Relaxed point defects in Ca4Li4Sb3As (Pm)

Each is one defect in a periodic cell, named by the atoms that it adds and removes. Nearby atoms may have rearranged, and its site needn't be the most stable one. Unless it was free, the lattice is the bulk crystal's, which may come from another functional.

One As vacancy (As3Ca16Li16Sb12, charge +1), loosely relaxed in r2SCAN+rVV10:
47
Lattice="-7.5005 0 -8.1801 7.5465 0 -8.1962 7.5235 -9.0663 -0.0081" pbc="T T T"
Ca 7.422 -6.797 -13.841
Ca -0.082 -2.27 -13.85
Sb 9.613 -9.047 -13.066
Sb 2.058 -4.533 -13.074
Li 4.965 -4.545 -12.808
Li -2.554 -0.006 -12.787
Li 2.766 -6.805 -11.707
Li 2.763 -2.277 -11.701
As 5.532 -6.8 -11.455
As 5.533 -2.255 -11.488
As -1.99 -2.274 -11.409
Ca 7.567 -9.054 -10.64
Ca 7.566 -4.526 -10.647
Ca 0.087 -4.435 -10.598
Ca 3.868 -9.052 -9.901
Ca 3.862 -4.541 -9.916
Ca 3.826 -0.086 -9.856
Sb 1.707 -6.798 -9.086
Sb 9.303 -6.793 -9.045
Sb 1.748 -2.268 -9.02
Li 6.366 -6.787 -8.865
Li -1.119 -6.803 -8.786
Li 6.363 -2.273 -8.831
Li -1.171 -2.235 -8.818
Li 1.146 -9.052 -7.578
Li 1.16 -4.551 -7.581
Li 8.678 -4.523 -7.61
Li 1.146 -0.009 -7.602
Sb 5.792 -9.044 -7.362
Sb -1.718 -4.532 -7.376
Sb 5.783 -4.537 -7.372
Sb 5.799 -0.001 -7.369
Ca 3.644 -6.795 -6.606
Ca 11.22 -6.797 -6.559
Ca -3.84 -2.268 -6.518
Ca 3.669 -2.261 -6.545
Ca 7.47 -6.795 -5.757
Ca -0.107 -2.267 -5.678
Sb 9.56 -9.064 -4.903
Sb 2.068 -4.547 -4.867
Li 4.929 -4.487 -4.645
Li -2.596 -0.042 -4.633
Li 2.67 -6.803 -3.485
Li 2.739 -2.253 -3.507
Ca 0.069 -0.086 -2.441
Ca 3.806 -4.432 -1.678
Sb 1.72 -2.251 -0.825

One Sb vacancy (As4Ca16Li16Sb11, charge +3), loosely relaxed in r2SCAN+rVV10:
47
Lattice="-7.5005 0 -8.1801 7.5465 0 -8.1962 7.5235 -9.0663 -0.0081" pbc="T T T"
Ca 7.489 -6.801 -13.859
Ca -0.094 -2.25 -13.838
Sb 2.067 -4.565 -13.104
Sb 9.613 -9.055 -13.037
Li 4.98 -4.466 -12.801
Li -2.546 -0.051 -12.791
Li 2.737 -2.293 -11.734
Li 2.715 -6.801 -11.63
As 5.573 -6.797 -11.498
As -1.993 -2.273 -11.473
As 5.533 -2.255 -11.479
Ca 7.469 -4.41 -10.721
Ca -0.051 -0.121 -10.717
Ca 0.061 -4.524 -10.625
Ca 4.005 -0.159 -9.987
Ca 3.838 -4.492 -9.923
Ca -3.689 -0.036 -9.912
Sb 1.757 -6.796 -9.028
Sb 1.763 -2.192 -9.045
Li 5.986 -6.792 -8.946
Li -1.153 -6.792 -8.814
Li -1.134 -2.261 -8.811
Li 6.397 -2.255 -8.816
Li 1.146 -4.528 -7.578
Li -6.381 -0.017 -7.572
Li 8.628 -4.432 -7.5
Li 1.118 -0.096 -7.5
Sb 13.307 -9.061 -7.39
Sb 5.868 -9.007 -7.425
Sb 5.867 -4.579 -7.426
Sb -1.738 -4.53 -7.371
Ca 3.66 -6.793 -6.595
Ca -3.829 -2.263 -6.539
Ca 3.7 -2.26 -6.542
Ca 11.404 -6.792 -6.282
Ca -0.118 -2.279 -5.65
Ca 7.328 -6.799 -5.513
Sb 9.564 -9.034 -4.921
Sb 2.066 -4.545 -4.838
Li 4.96 -9.046 -4.657
Li 4.959 -4.538 -4.656
Li 2.914 -6.805 -3.665
Li 2.719 -2.249 -3.539
As 5.432 -6.799 -3.168
Ca 7.562 -9.065 -2.445
Ca 3.98 -4.381 -1.792
Sb 1.743 -2.341 -0.851

One Sb vacancy (As4Ca16Li16Sb11, charge +2, atomic moments summing to 0.2 μB), loosely relaxed in r2SCAN+rVV10:
47
Lattice="-7.5005 0 -8.1801 7.5465 0 -8.1962 7.5235 -9.0663 -0.0081" pbc="T T T"
Ca -0.072 -2.269 -13.866
Ca 7.471 -6.799 -13.849
Sb 2.067 -4.561 -13.101
Sb 9.601 -9.058 -13.041
Li 4.972 -4.509 -12.804
Li -2.55 -0.014 -12.794
Li 2.759 -6.803 -11.66
Li 2.741 -2.293 -11.716
As 5.58 -6.799 -11.464
As -1.99 -2.272 -11.466
As 5.536 -2.261 -11.471
Ca 7.5 -4.445 -10.7
Ca -0.021 -0.083 -10.695
Ca 0.056 -4.527 -10.637
Ca 3.956 -0.1 -9.971
Ca 3.857 -4.514 -9.912
Ca -3.668 -0.022 -9.896
Sb 1.756 -2.211 -9.052
Sb 1.755 -6.797 -9.036
Li 6.147 -6.792 -8.894
Li -1.147 -6.791 -8.826
Li -1.141 -2.263 -8.821
Li 6.377 -2.258 -8.826
Li 8.677 -9.051 -7.578
Li 8.669 -4.553 -7.574
Li 1.151 -4.524 -7.589
Li -6.377 -0.001 -7.574
Sb 13.312 -9.059 -7.387
Sb 5.848 -9.024 -7.4
Sb 5.844 -4.566 -7.4
Sb -1.732 -4.531 -7.365
Ca 3.653 -6.796 -6.562
Ca 11.277 -6.796 -6.455
Ca -3.835 -2.263 -6.524
Ca 3.687 -2.257 -6.54
Ca -0.105 -2.259 -5.663
Ca 7.349 -6.799 -5.541
Sb 9.561 -9.041 -4.909
Sb 2.054 -4.535 -4.856
Li 4.957 -9.05 -4.64
Li 4.95 -4.53 -4.64
Li 2.823 -6.796 -3.566
Li 2.728 -2.251 -3.523
As 5.448 -6.797 -3.2
Ca 0.029 -0.003 -2.435
Ca 3.932 -4.433 -1.764
Sb 1.731 -2.322 -0.827

One Ca vacancy (As4Ca15Li16Sb12, charge -2), loosely relaxed in r2SCAN+rVV10:
47
Lattice="-7.5005 0 -8.1801 7.5465 0 -8.1962 7.5235 -9.0663 -0.0081" pbc="T T T"
Ca 7.429 -6.831 -13.857
Ca -0.095 -2.238 -13.857
Sb 2.087 -4.491 -13.052
Sb 2.039 0.001 -13.123
Li 4.986 -9.062 -12.81
Li 4.987 -4.569 -12.832
Li 2.766 -6.809 -11.718
As 5.627 -2.373 -11.558
As 5.532 -6.82 -11.451
Li 2.953 -2.005 -11.476
As -1.994 -2.248 -11.449
Ca 0.042 -4.532 -10.654
Ca 7.567 -4.529 -10.654
Ca 0.115 0 -10.616
Ca 3.838 -4.532 -9.949
Ca -3.648 -0.005 -9.897
Sb 1.76 -6.821 -9.047
Sb 9.215 -6.758 -9
Sb 1.684 -2.322 -9.004
Li 6.352 -6.785 -8.857
Li 6.237 -2.216 -8.914
Li -1.172 -2.275 -8.848
Li 1.135 -4.585 -7.599
Li 8.661 -4.496 -7.598
Li -6.402 -0.005 -7.6
Li 1.202 -0.01 -7.631
Sb 13.325 -9.063 -7.359
Sb -1.762 -4.567 -7.389
Sb 5.759 -4.504 -7.403
Sb -1.74 0.001 -7.359
Ca 11.179 -6.84 -6.622
Ca 3.649 -2.22 -6.622
Ca 3.684 -6.809 -6.485
Ca -3.838 -2.253 -6.474
Ca 7.432 -6.773 -5.728
Ca -0.091 -2.301 -5.718
Sb 2.062 -4.573 -4.861
Sb 2.024 -0.001 -4.887
Li 4.962 -4.482 -4.641
Li 4.85 -9.062 -4.364
Li 2.742 -2.272 -3.529
As 5.601 -6.695 -3.37
Li 2.929 -7.07 -3.284
Ca 7.448 -9.062 -2.462
Ca 3.814 -4.543 -1.755
Sb 1.737 -2.251 -0.854
Li 6.22 -6.839 -0.721

One interstitial As atom (As5Ca16Li16Sb12, charge +1), loosely relaxed in r2SCAN+rVV10:
49
Lattice="-7.5005 0 -8.1801 7.5465 0 -8.1962 7.5235 -9.0663 -0.0081" pbc="T T T"
Ca -0.037 -2.289 -13.908
Ca 7.45 -6.828 -13.828
Sb 2.064 -4.539 -13.057
Sb 2.059 -0.026 -13.04
Li 5.058 -9.042 -12.8
Li 4.995 -4.542 -12.779
Li 2.626 -6.746 -11.682
As -2.017 -2.287 -11.653
Li 2.863 -2.292 -11.716
As 5.552 -6.824 -11.458
As 5.526 -2.291 -11.373
Ca 7.582 -4.566 -10.558
Ca 0.038 -4.351 -10.566
Ca 0.025 -0.218 -10.555
Ca 3.767 -8.856 -9.991
Ca 11.492 -8.963 -9.934
Ca 3.98 -4.677 -9.924
Li -2.378 -2.269 -9.168
Sb 2.279 -2.3 -9.087
Sb 9.257 -6.91 -8.975
Sb 1.726 -6.726 -8.981
Li 6.405 -6.858 -8.855
Li -1.112 -6.77 -8.854
Li 6.29 -2.282 -8.819
As -0.178 -2.297 -8.143
Li 1.219 -9.063 -7.568
Li 8.736 -4.581 -7.576
Li 1.273 -4.48 -7.485
Li 1.282 -0.112 -7.488
Sb 5.679 -9.051 -7.39
Sb 13.38 -9.044 -7.385
Sb -1.817 -4.569 -7.373
Sb 5.847 -4.592 -7.371
Ca 11.193 -6.872 -6.476
Ca 3.661 -6.762 -6.47
Ca -3.877 -2.277 -6.439
Ca 3.834 -2.286 -6.354
Ca 7.425 -6.821 -5.651
Ca -0.098 -2.277 -5.321
Sb 2.049 -4.556 -4.806
Sb 2.051 -0.008 -4.801
Li 5.034 -4.591 -4.618
Li -2.567 -0.014 -4.584
Li 2.594 -6.891 -3.486
Li 2.811 -2.289 -3.425
As 5.532 -6.818 -3.265
Ca 7.557 -9.061 -2.367
Ca 3.756 -4.777 -1.803
Sb 1.849 -2.285 -0.828

One interstitial As atom (As5Ca16Li16Sb12, charge +3), relaxed in r2SCAN+rVV10:
49
Lattice="-7.5005 0 -8.1801 7.5465 0 -8.1962 7.5235 -9.0663 -0.0081" pbc="T T T"
Ca -0.07 -2.271 -13.933
Ca 7.432 -6.81 -13.844
Sb 2.077 -4.524 -13.053
Sb 2.069 -0.01 -13.048
Li 5.056 -9.028 -12.807
Li 4.992 -4.522 -12.74
Li 10.045 -6.871 -11.664
Li 2.526 -6.743 -11.657
As -2.06 -2.272 -11.672
Li 2.783 -2.274 -11.686
As 5.535 -6.827 -11.461
As 5.456 -2.266 -11.353
Ca -0.022 -4.381 -10.623
Ca -0.029 -0.162 -10.605
Ca 7.529 -4.55 -10.52
Ca 3.741 -8.857 -10.027
Ca 11.473 -8.906 -9.931
Ca 3.953 -4.7 -9.904
Li -2.549 -2.277 -9.204
Sb 2.212 -2.263 -9.008
Li 6.374 -6.865 -8.856
Sb 9.23 -6.887 -8.949
Sb 1.707 -6.718 -8.949
Li -1.154 -6.729 -8.844
Li 6.219 -2.273 -8.805
As -0.307 -2.274 -8.301
Li 1.199 -9.056 -7.558
Li 8.729 -4.569 -7.561
Li 1.301 -4.465 -7.482
Li 1.305 -0.087 -7.473
Sb 13.344 -9.02 -7.386
Sb 5.82 -4.606 -7.355
Sb -1.738 -0.09 -7.364
Sb -1.776 -4.448 -7.34
Ca 11.178 -6.883 -6.423
Ca 3.642 -6.737 -6.412
Ca -3.922 -2.261 -6.403
Ca 3.816 -2.268 -6.293
Ca 7.416 -6.802 -5.645
Ca -0.132 -2.278 -5.32
Sb 1.997 -4.535 -4.796
Sb 1.997 -0.008 -4.789
Li 5.017 -4.574 -4.624
Li -2.553 -0.01 -4.548
Li 2.733 -2.28 -3.412
As 5.511 -6.79 -3.276
Ca 7.49 -9.04 -2.326
Ca 3.734 -4.771 -1.833
Sb 1.825 -2.276 -0.81

One interstitial As atom (As5Ca16Li16Sb12, charge -1), relaxed in r2SCAN+rVV10:
49
Lattice="-7.5005 0 -8.1801 7.5465 0 -8.1962 7.5235 -9.0663 -0.0081" pbc="T T T"
Ca 0.246 -2.286 -14.326
Ca 7.475 -6.839 -13.823
Sb 2.144 -4.559 -13.125
Sb 2.145 -0.006 -13.116
Li 5.021 -9.025 -12.917
Li 5.006 -4.589 -12.787
Li 2.823 -2.292 -11.76
Li 2.804 -6.808 -11.724
As 5.569 -6.881 -11.464
As 5.55 -2.289 -11.455
Ca -0.049 -4.304 -10.773
Ca -0.054 -0.259 -10.761
Ca 7.569 -4.583 -10.608
As -2.249 -2.246 -10.205
Ca 3.922 -4.573 -9.947
Ca 3.917 -0.002 -9.949
Ca 3.852 -8.917 -9.772
Sb 9.289 -6.908 -9.082
Sb 1.756 -6.721 -9.067
Sb 1.88 -2.286 -9.076
Li 6.458 -6.919 -8.884
Li -1.073 -6.707 -8.88
Li 6.302 -2.276 -8.934
Li -0.737 -2.287 -8.377
Li 8.74 -4.673 -7.658
Li 1.207 -8.972 -7.646
Li 1.18 -4.519 -7.582
Li 1.182 -0.057 -7.588
Sb 13.376 -9.01 -7.522
Sb 5.863 -4.627 -7.509
Sb 5.871 -9.048 -7.229
Sb -1.656 -4.583 -7.215
Ca 3.728 -6.803 -6.569
Ca 11.255 -6.837 -6.572
Ca -3.721 -2.283 -6.589
Ca 3.795 -2.283 -6.573
Ca 7.453 -6.8 -5.629
Ca -0.052 -2.291 -5.472
Sb 2.106 -0.029 -4.851
Li 4.989 -4.631 -4.779
Sb 2.109 -4.541 -4.85
Li 4.99 -9.042 -4.599
As 5.81 -2.326 -4.321
Li 2.779 -6.838 -3.535
Li 2.987 -2.282 -3.423
As 5.556 -6.755 -3.27
Ca 7.544 -9.048 -2.417
Ca 3.847 -4.698 -1.618
Sb 1.672 -2.282 -0.825

One interstitial As atom (As5Ca16Li16Sb12, charge -3), loosely relaxed in r2SCAN+rVV10:
49
Lattice="-7.5005 0 -8.1801 7.5465 0 -8.1962 7.5235 -9.0663 -0.0081" pbc="T T T"
Ca 7.462 -6.831 -13.939
Ca 0.016 -2.048 -13.67
Sb 9.673 -8.942 -13.12
Sb 2.193 -4.524 -13.144
Li 5.075 -4.536 -12.877
Li -2.575 -0.133 -12.846
Li 2.784 -6.92 -11.786
Li 2.788 -2.152 -11.776
As 5.525 -6.92 -11.699
As 5.531 -2.158 -11.678
As -2.029 -2.185 -11.276
Ca -0.056 -4.517 -10.806
Ca 7.458 -4.533 -10.779
Ca 7.538 -9.011 -10.695
Ca 3.509 -4.542 -10.34
Ca 3.89 -9.057 -9.904
Ca 11.394 -9.047 -9.942
Sb 1.707 -6.827 -9.124
Sb 9.268 -6.771 -9.057
Sb 1.698 -2.223 -9.136
Li -1.137 -6.815 -8.852
Li 6.414 -6.779 -8.925
Li 6.397 -2.302 -8.93
Li -1.157 -2.217 -8.844
As 5.473 -4.542 -8.682
Li 8.698 -9.052 -7.655
Li 1.123 -4.532 -7.727
Li 1.196 -9.052 -7.642
Li 8.464 -4.519 -7.612
Sb 5.821 -0.058 -7.454
Sb 5.808 -8.987 -7.384
Sb -1.686 -4.529 -7.377
Ca 3.857 -6.495 -6.797
Ca 3.855 -2.549 -6.817
Ca 11.262 -6.82 -6.517
Ca -3.799 -2.246 -6.504
Sb 6.215 -4.521 -6.096
Ca -0.086 -2.236 -5.745
Ca 7.522 -6.971 -5.435
Sb 2.004 -4.519 -4.987
Sb 2.107 -0.108 -4.95
Li 4.93 -8.943 -4.675
Li 4.657 -4.498 -4.21
Li 2.795 -6.731 -3.54
Li 2.794 -2.302 -3.539
As 5.486 -6.839 -3.097
Ca -0.005 -0.047 -2.471
Ca 3.79 -4.524 -1.522
Sb 1.725 -2.266 -0.85

One interstitial As atom (As5Ca16Li16Sb12, charge +2, atomic moments summing to 0.5 μB), relaxed in r2SCAN+rVV10:
49
Lattice="-7.5005 0 -8.1801 7.5465 0 -8.1962 7.5235 -9.0663 -0.0081" pbc="T T T"
Ca -0.075 -2.273 -13.92
Ca 7.424 -6.814 -13.833
Sb 2.054 -4.526 -13.054
Sb 2.049 -0.013 -13.043
Li 5.04 -9.027 -12.803
Li 4.976 -4.524 -12.756
Li 2.563 -6.738 -11.666
As -2.052 -2.272 -11.667
Li 2.806 -2.277 -11.699
As 5.53 -6.82 -11.46
As 5.469 -2.272 -11.355
Ca -0.017 -4.354 -10.586
Ca -0.028 -0.185 -10.576
Ca 7.527 -4.555 -10.53
Ca 3.743 -8.852 -10.013
Ca 11.476 -8.922 -9.926
Ca 3.959 -4.689 -9.911
Li -2.479 -2.27 -9.189
Sb 9.224 -6.893 -8.957
Sb 1.7 -6.717 -8.961
Sb 2.229 -2.273 -9.045
Li 6.373 -6.853 -8.854
Li -1.148 -6.742 -8.846
Li 6.237 -2.27 -8.808
As -0.262 -2.276 -8.196
Li 1.188 -9.054 -7.561
Li 8.711 -4.568 -7.566
Li 1.283 -4.463 -7.477
Li 1.28 -0.097 -7.473
Sb 13.346 -9.023 -7.381
Sb 5.816 -4.59 -7.359
Sb -1.808 -4.495 -7.358
Sb -1.807 -0.036 -7.38
Ca 11.172 -6.873 -6.446
Ca 3.642 -6.742 -6.437
Ca -3.915 -2.263 -6.419
Ca 3.811 -2.268 -6.32
Ca 7.403 -6.802 -5.641
Ca -0.13 -2.274 -5.311
Sb 2.006 -4.542 -4.792
Sb 2.005 -0.002 -4.789
Li 5.007 -4.574 -4.619
Li -2.575 -0.007 -4.562
Li 2.532 -6.877 -3.473
Li 2.76 -2.28 -3.417
As 5.507 -6.794 -3.268
Ca 7.496 -9.044 -2.34
Ca 3.733 -4.767 -1.817
Sb 1.822 -2.276 -0.818

One interstitial Sb atom (As4Ca16Li16Sb13, charge +1), loosely relaxed in r2SCAN+rVV10:
49
Lattice="-7.5005 0 -8.1801 7.5465 0 -8.1962 7.5235 -9.0663 -0.0081" pbc="T T T"
Ca 7.504 -6.788 -13.947
Ca -0.042 -2.275 -13.88
Sb 9.643 -9.058 -13.123
Sb 2.115 -4.563 -13.121
Li 5.024 -4.656 -12.964
Li -2.503 -0.004 -12.889
Li 2.681 -6.897 -11.839
Li 2.64 -2.31 -11.706
Sb 5.572 -2.228 -11.701
As 5.616 -6.871 -11.59
As -1.988 -2.27 -11.581
Ca 7.558 -9.015 -10.759
Ca 0.028 -4.557 -10.733
Ca 7.66 -4.571 -10.694
Ca 3.96 -5.088 -10.032
Ca -3.631 -0.021 -10.009
Ca 11.465 -8.772 -9.949
As 4.068 -2.459 -9.496
Sb 1.736 -6.867 -9.083
Sb 9.299 -6.757 -9.103
Sb 1.461 -2.213 -9.079
Li -1.45 -2.254 -9.013
Li -1.115 -6.786 -8.898
Li 6.478 -6.818 -8.884
Li 6.546 -2.218 -8.743
Li 8.68 -8.965 -7.688
Li 1.217 -4.598 -7.705
Li 8.739 -4.517 -7.641
Li -6.317 -0.044 -7.618
Sb 5.818 -9.057 -7.482
Sb -1.694 -4.527 -7.482
Sb 13.425 -8.995 -7.387
Sb 5.883 -4.588 -7.399
Ca 3.711 -6.784 -6.608
Ca 11.246 -6.812 -6.625
Ca -3.814 -2.265 -6.566
Ca 3.79 -2.231 -6.607
Ca 0.025 -2.267 -5.958
Ca 7.457 -6.806 -5.736
Sb 2.065 -4.509 -4.992
Sb 2.055 -0.026 -5
Li 4.97 -8.899 -4.75
Li 4.975 -4.521 -4.709
Li 2.728 -6.76 -3.608
Li 2.753 -2.274 -3.602
As 5.554 -6.754 -3.355
Ca 7.621 -9.01 -2.521
Ca 3.861 -4.533 -1.824
Sb 1.797 -2.267 -0.927

One interstitial Sb atom (As4Ca16Li16Sb13, charge +3), loosely relaxed in r2SCAN+rVV10:
49
Lattice="-7.5005 0 -8.1801 7.5465 0 -8.1962 7.5235 -9.0663 -0.0081" pbc="T T T"
Ca 7.372 -6.804 -13.871
Ca -0.156 -2.257 -13.888
Sb 2.023 -4.576 -13.063
Sb 2.004 -0.008 -13.068
Li 5.006 -9.037 -12.815
Li 4.991 -4.566 -12.823
Li 3.238 -6.785 -11.846
Li 9.899 -6.8 -11.65
Li 2.683 -2.261 -11.676
As 5.617 -6.8 -11.46
As 5.425 -2.328 -11.495
As -2.083 -2.21 -11.467
Ca 7.504 -4.534 -10.636
Ca -0.086 -4.185 -10.57
Ca -0.019 -0.009 -10.624
Ca 3.826 -4.485 -9.92
Ca -3.683 -0.043 -9.907
Ca 3.745 -0.049 -9.874
Sb 1.718 -6.805 -8.998
Sb 9.189 -6.801 -9.002
Sb 1.692 -2.249 -8.993
Li 6.235 -6.798 -8.917
Li -1.19 -6.786 -8.799
Li 6.202 -2.35 -8.797
Li -1.281 -2.204 -8.792
Li 1.079 -4.504 -7.574
Li 8.621 -4.526 -7.6
Li -6.416 -0.039 -7.551
Li 1.093 -0.025 -7.604
Sb -1.771 -4.52 -7.374
Sb 5.709 -4.543 -7.39
Sb -1.804 -0.001 -7.379
Sb 5.737 -0.023 -7.398
Ca 11.181 -6.794 -6.653
Ca 3.634 -2.289 -6.543
Ca -3.859 -2.242 -6.529
Ca 3.679 -6.809 -6.42
Ca 7.378 -6.801 -6.037
Ca -0.183 -2.276 -5.677
Sb 1.99 -4.525 -4.898
Sb 9.55 -9.025 -4.819
Li 4.884 -4.389 -4.653
Li -2.647 -0.135 -4.643
Li 2.662 -2.283 -3.467
As 8.256 -6.859 -3.278
Sb 5.415 -6.799 -3.326
Ca -0.162 -0.375 -2.309
Ca 3.741 -4.491 -1.665
Sb 1.673 -2.282 -0.783

One interstitial Sb atom (As4Ca16Li16Sb13, charge -1), loosely relaxed in r2SCAN+rVV10:
49
Lattice="-7.5005 0 -8.1801 7.5465 0 -8.1962 7.5235 -9.0663 -0.0081" pbc="T T T"
Ca -0.102 -2.315 -13.789
Ca 7.437 -6.805 -13.606
Sb 2.094 -4.53 -13.119
Sb 2.038 -0.02 -13.05
Li 4.949 -4.513 -12.777
Li -2.572 -0.022 -12.776
Li 2.802 -6.806 -11.784
Li 2.76 -2.289 -11.722
As 5.498 -6.81 -11.429
As -2.008 -2.314 -11.43
As 5.527 -2.236 -11.415
Ca -0.058 -4.736 -10.69
Ca 7.512 -4.492 -10.601
Ca -0.002 -0.046 -10.596
Ca 3.855 -4.508 -9.942
Ca 3.853 -0.085 -9.856
Ca -3.655 -0.025 -9.937
Sb 1.874 -6.799 -9.092
Sb 9.123 -6.795 -9.057
Sb 1.73 -2.331 -9.086
Li 6.228 -6.799 -8.915
Li 6.387 -2.175 -8.858
Li -1.108 -2.362 -8.843
Li -0.617 -6.811 -8.245
Li 8.667 -4.416 -7.663
Li 1.164 -0.119 -7.654
Li 1.147 -9.047 -7.563
Li 1.159 -4.545 -7.574
Sb 5.788 -4.47 -7.488
Sb -1.73 -0.077 -7.463
Sb -1.666 -4.481 -7.182
Sb 5.847 -0.051 -7.197
Ca 11.282 -6.797 -6.713
Ca 3.667 -6.803 -6.601
Ca -3.876 -2.302 -6.597
Ca 3.664 -2.247 -6.589
Ca 7.724 -6.791 -6.152
Ca -0.122 -2.219 -5.582
Sb 9.604 -9.063 -4.953
Sb 2.028 -4.518 -4.853
Li -2.682 -0.258 -4.783
Li 4.895 -4.392 -4.749
Sb 5.64 -6.927 -4.216
Li 2.824 -6.792 -3.457
Li 2.721 -2.235 -3.545
Ca 7.464 -8.871 -2.513
As 5.278 -6.677 -1.723
Ca 3.756 -4.348 -1.635
Sb 1.673 -2.172 -0.887

One interstitial Sb atom (As4Ca16Li16Sb13, charge +2, atomic moments summing to 0.5 μB), relaxed in r2SCAN+rVV10:
49
Lattice="-7.5005 0 -8.1801 7.5465 0 -8.1962 7.5235 -9.0663 -0.0081" pbc="T T T"
Ca 7.367 -6.807 -13.875
Ca -0.134 -2.26 -13.901
Sb 9.538 -9.064 -13.068
Sb 2.063 -4.505 -13.127
Li 4.968 -9.041 -12.835
Li 4.954 -4.562 -12.841
Li 2.99 -6.788 -11.838
Li 2.719 -2.265 -11.706
Li 9.865 -6.804 -11.628
As 5.529 -6.801 -11.469
As 5.442 -2.343 -11.5
As -2.062 -2.199 -11.472
Ca -0.026 -4.14 -10.66
Ca 7.481 -9.061 -10.635
Ca 7.482 -4.548 -10.636
Ca 3.851 -4.501 -9.944
Ca 3.77 -0.053 -9.862
Ca -3.666 -0.031 -9.934
Sb 9.184 -6.801 -8.992
Sb 1.713 -2.243 -9.006
Sb 1.757 -6.799 -8.917
Li 6.254 -6.798 -8.884
Li -1.155 -6.794 -8.816
Li 6.225 -2.339 -8.803
Li -1.256 -2.209 -8.8
Li 1.1 -4.496 -7.571
Li 8.629 -4.525 -7.601
Li -6.4 -0.048 -7.553
Li 1.1 -0.026 -7.597
Sb 5.729 -9.058 -7.377
Sb -1.743 -4.528 -7.388
Sb 5.715 -4.548 -7.385
Sb 5.768 -0.013 -7.412
Ca 11.198 -6.8 -6.624
Ca 3.651 -2.273 -6.553
Ca -3.852 -2.259 -6.536
Ca 3.709 -6.804 -6.406
Ca 7.45 -6.798 -5.899
Ca -0.16 -2.275 -5.695
Sb 1.997 -4.537 -4.884
Sb 2.056 -0.025 -4.906
Li 4.884 -4.363 -4.65
Li -2.642 -0.152 -4.638
Li 2.695 -2.28 -3.505
Sb 5.286 -6.788 -3.299
As 7.956 -6.848 -3.029
Ca -0.082 -0.441 -2.416
Ca 3.759 -4.484 -1.66
Sb 1.702 -2.294 -0.8

One interstitial Ca atom (As4Ca17Li16Sb12, charge +2), loosely relaxed in r2SCAN+rVV10:
49
Lattice="-7.5005 0 -8.1801 7.5465 0 -8.1962 7.5235 -9.0663 -0.0081" pbc="T T T"
Ca -0.062 -2.294 -14.155
Ca 7.49 -6.795 -13.87
Sb 2.02 -4.556 -13.062
Sb 2.019 -0.029 -13.053
Li 5.141 -4.559 -12.819
Li -2.451 -0.027 -12.796
Li 2.795 -6.839 -11.684
Ca 3.195 -2.301 -11.584
As 5.568 -6.785 -11.465
As -1.899 -2.291 -11.484
Li 0.554 -2.285 -11.457
As 5.901 -2.289 -11.523
Ca 7.683 -4.548 -10.657
Ca 7.546 -8.799 -10.529
Ca 0.023 -4.839 -10.521
Ca -3.61 -0.043 -9.918
Ca 11.483 -8.847 -9.791
Ca 3.965 -4.814 -9.771
Sb 1.82 -6.882 -8.977
Sb 9.347 -6.767 -8.992
Sb 1.801 -2.297 -8.984
Li -1.093 -2.285 -8.908
Li 6.333 -2.286 -8.925
Li -1.1 -6.886 -8.774
Li 6.433 -6.753 -8.781
Li 8.771 -9.059 -7.573
Li 1.246 -4.602 -7.561
Li 8.722 -4.569 -7.614
Li -6.331 -0.025 -7.593
Sb -1.654 -4.568 -7.406
Sb 5.843 -4.571 -7.36
Sb -1.649 -0.011 -7.409
Sb 5.837 -0.011 -7.362
Ca -3.752 -2.287 -6.698
Ca 3.751 -6.848 -6.485
Ca 11.269 -6.798 -6.495
Ca 3.753 -2.292 -6.513
Ca 0.035 -2.295 -5.759
Ca 7.469 -6.857 -5.683
Sb 2.134 -4.569 -4.884
Sb 2.136 -0.016 -4.889
Li 5.056 -4.552 -4.614
Li -2.406 -0.017 -4.623
Li 2.772 -6.813 -3.495
Li 2.783 -2.295 -3.507
As 5.553 -6.863 -3.279
Ca 0.137 -0.03 -2.463
Ca 3.897 -4.543 -1.74
Sb 1.77 -2.291 -0.837

As in place of one Li atom (As5Ca16Li15Sb12, charge +2), loosely relaxed in r2SCAN+rVV10:
48
Lattice="-7.5005 0 -8.1801 7.5465 0 -8.1962 7.5235 -9.0663 -0.0081" pbc="T T T"
Ca 7.423 -6.773 -13.775
Ca -0.093 -2.301 -13.787
Sb 9.612 -9.058 -12.987
Sb 2.069 -4.525 -13.041
Li 4.996 -9.062 -12.784
Li 4.981 -4.53 -12.8
Li 2.822 -6.827 -11.725
Li 2.771 -2.296 -11.67
As 5.551 -2.261 -11.481
As 5.532 -6.803 -11.437
As -1.99 -2.27 -11.43
Ca 7.549 -4.567 -10.669
Ca 0.024 -4.497 -10.648
Ca 0.041 -0.004 -10.61
Ca 3.918 -4.501 -9.925
Ca -3.596 -0.008 -9.912
Ca 3.884 -0.013 -9.923
Sb 1.758 -6.797 -9.096
Sb 9.309 -6.779 -9.072
Sb 1.765 -2.277 -9.01
Li -1.182 -6.779 -8.871
Li 6.333 -2.286 -8.883
Li 6.383 -6.795 -8.836
Li -1.15 -2.263 -8.819
Li 8.698 -9.05 -7.605
Li 1.141 -4.537 -7.567
Li 8.658 -4.547 -7.568
As -6.419 -0.013 -7.626
Sb 5.793 -9.059 -7.369
Sb 13.31 -9.065 -7.376
Sb -1.713 -4.544 -7.359
Sb 5.808 -4.534 -7.376
Ca 11.192 -6.744 -6.551
Ca 3.694 -6.791 -6.526
Ca -3.8 -2.271 -6.481
Ca 3.681 -2.321 -6.533
Ca 7.421 -6.8 -5.667
Ca -0.082 -2.27 -5.688
Sb 2.056 -4.534 -4.874
Sb 2.101 -0.001 -4.928
Li 4.961 -9.056 -4.629
Li 4.96 -4.538 -4.618
Li 2.779 -6.777 -3.489
Li 2.788 -2.258 -3.54
As 5.53 -6.809 -3.277
Ca 0.001 -0.002 -2.59
Ca 3.907 -4.566 -1.741
Sb 1.729 -2.289 -0.85
